Relaxed crystal structures

ScAl3C3 (P63/mmc), relaxed in r2SCAN:
{"group": "P6_3/mmc", "cell": {"a": 3.346, "c": 16.722}, "sites": [["Sc", "2a", 0, 0, 0], ["Al", "4f", "1/3", "2/3", 0.1295], ["Al", "2d", "1/3", "2/3", 0.75], ["C", "4f", "1/3", "2/3", 0.5869], ["C", "2c", "1/3", "2/3", 0.25]]}

ScAl3C3 (P63/mmc), relaxed in r2SCANh:
{"group": "P6_3/mmc", "cell": {"a": 3.341, "c": 16.696}, "sites": [["Sc", "2a", 0, 0, 0], ["Al", "4f", "1/3", "2/3", 0.1296], ["Al", "2d", "1/3", "2/3", 0.75], ["C", "4f", "1/3", "2/3", 0.5869], ["C", "2c", "1/3", "2/3", 0.25]]}

YAl3C3 (Pnma), relaxed in r2SCAN:
{"group": "Pnma", "cell": {"a": 17.268, "b": 3.421, "c": 5.928}, "sites": [["Y", "4c", 0.003, 0.25, 0.2492], ["Al", "4c", 0.134, 0.25, 0.5941], ["Al", "4c", 0.263, 0.25, 0.9143], ["Al", "4c", 0.365, 0.25, 0.5691], ["C", "4c", 0.0883, 0.25, 0.9143], ["C", "4c", 0.2499, 0.25, 0.5811], ["C", "4c", 0.4009, 0.25, 0.9165]]}

YAl3C3 (R-3m), relaxed in r2SCAN:
{"group": "R-3m", "cell": {"a": 3.409, "c": 52.47}, "sites": [["Y", "3a", 0, 0, 0], ["Y", "3b", 0, 0, 0.5], ["Al", "6c", 0, 0, 0.7114], ["Al", "6c", 0, 0, 0.0868], ["Al", "6c", 0, 0, 0.7892], ["C", "6c", 0, 0, 0.3638], ["C", "6c", 0, 0, 0.7509], ["C", "6c", 0, 0, 0.1355]]}

LaAl3C3 (R3m), relaxed in r2SCAN:
{"group": "R3m", "cell": {"a": 3.485, "c": 27.088}, "sites": [["La", "3a", 0, 0, 0], ["Al", "3a", 0, 0, 0.4237], ["Al", "3a", 0, 0, 0.1742], ["Al", "3a", 0, 0, 0.572], ["C", "3a", 0, 0, 0.7254], ["C", "3a", 0, 0, 0.4965], ["C", "3a", 0, 0, 0.2575]]}

YAl3C3 (P63mc), relaxed in r2SCAN:
{"group": "P6_3mc", "cell": {"a": 3.4, "c": 17.534}, "sites": [["Y", "2b", "1/3", "2/3", 0], ["Al", "2a", 0, 0, 0.1332], ["Al", "2b", "1/3", "2/3", 0.2625], ["Al", "2a", 0, 0, 0.3637], ["C", "2b", "1/3", "2/3", 0.585], ["C", "2a", 0, 0, 0.2468], ["C", "2b", "1/3", "2/3", 0.3951]]}

YAl3C3 (R3m), relaxed in r2SCAN:
{"group": "R3m", "cell": {"a": 3.412, "c": 52.24}, "sites": [["Y", "3a", 0, 0, 0], ["Y", "3a", 0, 0, 0.8337], ["Al", "3a", 0, 0, 0.3781], ["Al", "3a", 0, 0, 0.0879], ["Al", "3a", 0, 0, 0.4555], ["Al", "3a", 0, 0, 0.2112], ["Al", "3a", 0, 0, 0.5863], ["Al", "3a", 0, 0, 0.2878], ["C", "3a", 0, 0, 0.6957], ["C", "3a", 0, 0, 0.4165], ["C", "3a", 0, 0, 0.1334], ["C", "3a", 0, 0, 0.5288], ["C", "3a", 0, 0, 0.249], ["C", "3a", 0, 0, 0.6321]]}

YAl3C3 (R3m), relaxed in r2SCANh:
{"group": "R3m", "cell": {"a": 3.418, "c": 77.755}, "sites": [["Y", "3a", 0, 0, 0], ["Y", "3a", 0, 0, 0.7782], ["Y", "3a", 0, 0, 0.8891], ["Al", "3a", 0, 0, 0.3629], ["Al", "3a", 0, 0, 0.0585], ["Al", "3a", 0, 0, 0.4148], ["Al", "3a", 0, 0, 0.1411], ["Al", "3a", 0, 0, 0.5022], ["Al", "3a", 0, 0, 0.1924], ["Al", "3a", 0, 0, 0.5853], ["Al", "3a", 0, 0, 0.2798], ["Al", "3a", 0, 0, 0.6367], ["C", "3a", 0, 0, 0.6857], ["C", "3a", 0, 0, 0.3888], ["C", "3a", 0, 0, 0.0891], ["C", "3a", 0, 0, 0.464], ["C", "3a", 0, 0, 0.1665], ["C", "3a", 0, 0, 0.5333], ["C", "3a", 0, 0, 0.2416], ["C", "3a", 0, 0, 0.6107], ["C", "3a", 0, 0, 0.3109]]}

YAl3C3 (R3m), relaxed in r2SCAN:
{"group": "R3m", "cell": {"a": 3.423, "c": 77.881}, "sites": [["Y", "3a", 0, 0, 0], ["Y", "3a", 0, 0, 0.7782], ["Y", "3a", 0, 0, 0.8891], ["Al", "3a", 0, 0, 0.3629], ["Al", "3a", 0, 0, 0.0584], ["Al", "3a", 0, 0, 0.4148], ["Al", "3a", 0, 0, 0.1411], ["Al", "3a", 0, 0, 0.5022], ["Al", "3a", 0, 0, 0.1924], ["Al", "3a", 0, 0, 0.5853], ["Al", "3a", 0, 0, 0.2798], ["Al", "3a", 0, 0, 0.6367], ["C", "3a", 0, 0, 0.6857], ["C", "3a", 0, 0, 0.3888], ["C", "3a", 0, 0, 0.0891], ["C", "3a", 0, 0, 0.4641], ["C", "3a", 0, 0, 0.1665], ["C", "3a", 0, 0, 0.5334], ["C", "3a", 0, 0, 0.2416], ["C", "3a", 0, 0, 0.6107], ["C", "3a", 0, 0, 0.3109]]}

ScAl3C3 (R3m), relaxed in r2SCAN:
{"group": "R3m", "cell": {"a": 3.349, "c": 25.175}, "sites": [["Sc", "3a", 0, 0, 0], ["Al", "3a", 0, 0, 0.4189], ["Al", "3a", 0, 0, 0.1756], ["Al", "3a", 0, 0, 0.5802], ["C", "3a", 0, 0, 0.7181], ["C", "3a", 0, 0, 0.4982], ["C", "3a", 0, 0, 0.2691]]}

LuAl3C3 (R3m), relaxed in r2SCAN:
{"group": "R3m", "cell": {"a": 3.39, "c": 76.817}, "sites": [["Lu", "3a", 0, 0, 0], ["Lu", "3a", 0, 0, 0.7782], ["Lu", "3a", 0, 0, 0.8891], ["Al", "3a", 0, 0, 0.3625], ["Al", "3a", 0, 0, 0.0585], ["Al", "3a", 0, 0, 0.4154], ["Al", "3a", 0, 0, 0.1407], ["Al", "3a", 0, 0, 0.5022], ["Al", "3a", 0, 0, 0.1929], ["Al", "3a", 0, 0, 0.585], ["Al", "3a", 0, 0, 0.2797], ["Al", "3a", 0, 0, 0.6372], ["C", "3a", 0, 0, 0.6852], ["C", "3a", 0, 0, 0.3889], ["C", "3a", 0, 0, 0.0899], ["C", "3a", 0, 0, 0.4635], ["C", "3a", 0, 0, 0.1665], ["C", "3a", 0, 0, 0.5341], ["C", "3a", 0, 0, 0.2411], ["C", "3a", 0, 0, 0.6108], ["C", "3a", 0, 0, 0.3117]]}
